Relaxed crystal structures

K3GeO3(NH2) (P-1), relaxed in r2SCAN:
{"group": "P-1", "cell": {"a": 6.36, "b": 6.664, "c": 7.179, "alpha": 96.87, "beta": 102.05, "gamma": 91.72}, "sites": [["K", "2i", 0.1523, 0.1969, 0.4834], ["K", "2i", 0.2175, 0.5218, 0.8702], ["K", "2i", 0.2639, 0.089, 0.0286], ["Ge", "2i", 0.2904, 0.704, 0.3076], ["O", "2i", 0.0677, 0.848, 0.2386], ["O", "2i", 0.2236, 0.4444, 0.242], ["O", "2i", 0.4951, 0.2194, 0.7927], ["N", "2i", 0.3563, 0.7489, 0.5821], ["H", "2i", 0.402, 0.8978, 0.6318], ["H", "2i", 0.487, 0.669, 0.6345]]}

Rb3SiO3(NH2) (P-1), relaxed in r2SCAN:
{"group": "P-1", "cell": {"a": 6.412, "b": 6.818, "c": 7.491, "alpha": 96.91, "beta": 101.26, "gamma": 91.13}, "sites": [["Rb", "2i", 0.1577, 0.1983, 0.4831], ["Rb", "2i", 0.22, 0.5374, 0.8642], ["Rb", "2i", 0.2673, 0.0998, 0.0343], ["Si", "2i", 0.2899, 0.7016, 0.2957], ["O", "2i", 0.0797, 0.8262, 0.2328], ["O", "2i", 0.2448, 0.4639, 0.2451], ["O", "2i", 0.51, 0.2203, 0.7861], ["N", "2i", 0.3476, 0.7433, 0.5452], ["H", "2i", 0.3998, 0.8841, 0.6007], ["H", "2i", 0.4642, 0.6552, 0.601]]}

Rb3SnO3(NH2) (P-1), relaxed in r2SCAN:
{"group": "P-1", "cell": {"a": 6.819, "b": 7.136, "c": 7.646, "alpha": 97, "beta": 102.79, "gamma": 91.25}, "sites": [["Rb", "2i", 0.1488, 0.1906, 0.4774], ["Rb", "2i", 0.215, 0.5182, 0.8695], ["Rb", "2i", 0.2625, 0.0825, 0.0232], ["Sn", "2i", 0.3007, 0.7011, 0.3171], ["O", "2i", 0.0644, 0.8464, 0.2409], ["O", "2i", 0.2298, 0.432, 0.2424], ["O", "2i", 0.4814, 0.2172, 0.7898], ["N", "2i", 0.3668, 0.7534, 0.603], ["H", "2i", 0.4034, 0.8944, 0.6443], ["H", "2i", 0.4944, 0.6844, 0.653]]}

Na3SiO3(NH2) (P-1), relaxed in r2SCAN:
{"group": "P-1", "cell": {"a": 5.736, "b": 6.043, "c": 6.318, "alpha": 94.8, "beta": 100.85, "gamma": 92.48}, "sites": [["Na", "2i", 0.1471, 0.2042, 0.4837], ["Na", "2i", 0.2258, 0.5221, 0.8711], ["Na", "2i", 0.2492, 0.0964, 0.0242], ["Si", "2i", 0.2804, 0.7084, 0.3035], ["O", "2i", 0.0716, 0.8796, 0.2504], ["O", "2i", 0.1865, 0.4501, 0.2323], ["O", "2i", 0.4949, 0.2309, 0.8102], ["N", "2i", 0.3591, 0.7396, 0.5919], ["H", "2i", 0.3924, 0.9022, 0.6542], ["H", "2i", 0.5077, 0.6593, 0.6532]]}

Na3SnO3(NH2) (P-1), relaxed in r2SCAN:
{"group": "P-1", "cell": {"a": 6.219, "b": 6.543, "c": 6.343, "alpha": 94.66, "beta": 98.07, "gamma": 92.3}, "sites": [["Na", "2i", 0.1211, 0.195, 0.4634], ["Na", "2i", 0.179, 0.5059, 0.857], ["Na", "2i", 0.2107, 0.114, 0.0023], ["Sn", "2i", 0.3244, 0.7075, 0.3315], ["O", "2i", 0.1024, 0.8984, 0.2437], ["O", "2i", 0.1932, 0.434, 0.224], ["O", "2i", 0.3923, 0.2418, 0.7541], ["N", "2i", 0.3472, 0.7567, 0.6656], ["H", "2i", 0.3699, 0.9135, 0.696], ["H", "2i", 0.4919, 0.6983, 0.7254]]}

Rb3GeO3(NH2) (P-1), relaxed in r2SCAN:
{"group": "P-1", "cell": {"a": 6.562, "b": 6.935, "c": 7.523, "alpha": 97.41, "beta": 101.84, "gamma": 91.08}, "sites": [["Rb", "2i", 0.1534, 0.1957, 0.4808], ["Rb", "2i", 0.2174, 0.5322, 0.8684], ["Rb", "2i", 0.2666, 0.0932, 0.0301], ["Ge", "2i", 0.294, 0.7024, 0.3048], ["O", "2i", 0.0723, 0.8334, 0.2333], ["O", "2i", 0.242, 0.4507, 0.2462], ["O", "2i", 0.4978, 0.2179, 0.7864], ["N", "2i", 0.3528, 0.7497, 0.568], ["H", "2i", 0.4031, 0.8911, 0.6159], ["H", "2i", 0.4744, 0.6675, 0.6191]]}

K3SiO3(NH2) (P-1), relaxed in r2SCAN:
{"group": "P-1", "cell": {"a": 6.21, "b": 6.547, "c": 7.125, "alpha": 96.68, "beta": 101.45, "gamma": 91.69}, "sites": [["K", "2i", 0.1561, 0.1988, 0.4845], ["K", "2i", 0.2198, 0.527, 0.866], ["K", "2i", 0.2655, 0.0958, 0.0322], ["Si", "2i", 0.2862, 0.7038, 0.2987], ["O", "2i", 0.0747, 0.8401, 0.2371], ["O", "2i", 0.2278, 0.4578, 0.2429], ["O", "2i", 0.5075, 0.2219, 0.7922], ["N", "2i", 0.352, 0.7461, 0.56], ["H", "2i", 0.4013, 0.8945, 0.6177], ["H", "2i", 0.4772, 0.6586, 0.6173]]}

K3SnO3(NH2) (P-1), relaxed in r2SCAN:
{"group": "P-1", "cell": {"a": 6.62, "b": 6.882, "c": 7.31, "alpha": 96.02, "beta": 102.93, "gamma": 92}, "sites": [["K", "2i", 0.1491, 0.1912, 0.4806], ["K", "2i", 0.2155, 0.5076, 0.8708], ["K", "2i", 0.2579, 0.0796, 0.0224], ["Sn", "2i", 0.2977, 0.7024, 0.3196], ["O", "2i", 0.0603, 0.8607, 0.247], ["O", "2i", 0.2115, 0.4269, 0.2364], ["O", "2i", 0.4779, 0.2168, 0.7957], ["N", "2i", 0.3693, 0.7493, 0.617], ["H", "2i", 0.4001, 0.8963, 0.6596], ["H", "2i", 0.5053, 0.6841, 0.6682]]}

Na3GeO3(NH2) (P-1), relaxed in r2SCAN:
{"group": "P-1", "cell": {"a": 5.872, "b": 6.241, "c": 6.339, "alpha": 95.07, "beta": 100.82, "gamma": 92.11}, "sites": [["Na", "2i", 0.1385, 0.2044, 0.4857], ["Na", "2i", 0.2214, 0.5272, 0.8755], ["Na", "2i", 0.2379, 0.105, 0.0191], ["Ge", "2i", 0.295, 0.7106, 0.3176], ["O", "2i", 0.0821, 0.8948, 0.2507], ["O", "2i", 0.1828, 0.4449, 0.235], ["O", "2i", 0.4613, 0.2396, 0.7977], ["N", "2i", 0.3632, 0.7479, 0.6217], ["H", "2i", 0.3941, 0.9093, 0.6705], ["H", "2i", 0.5148, 0.6751, 0.6762]]}
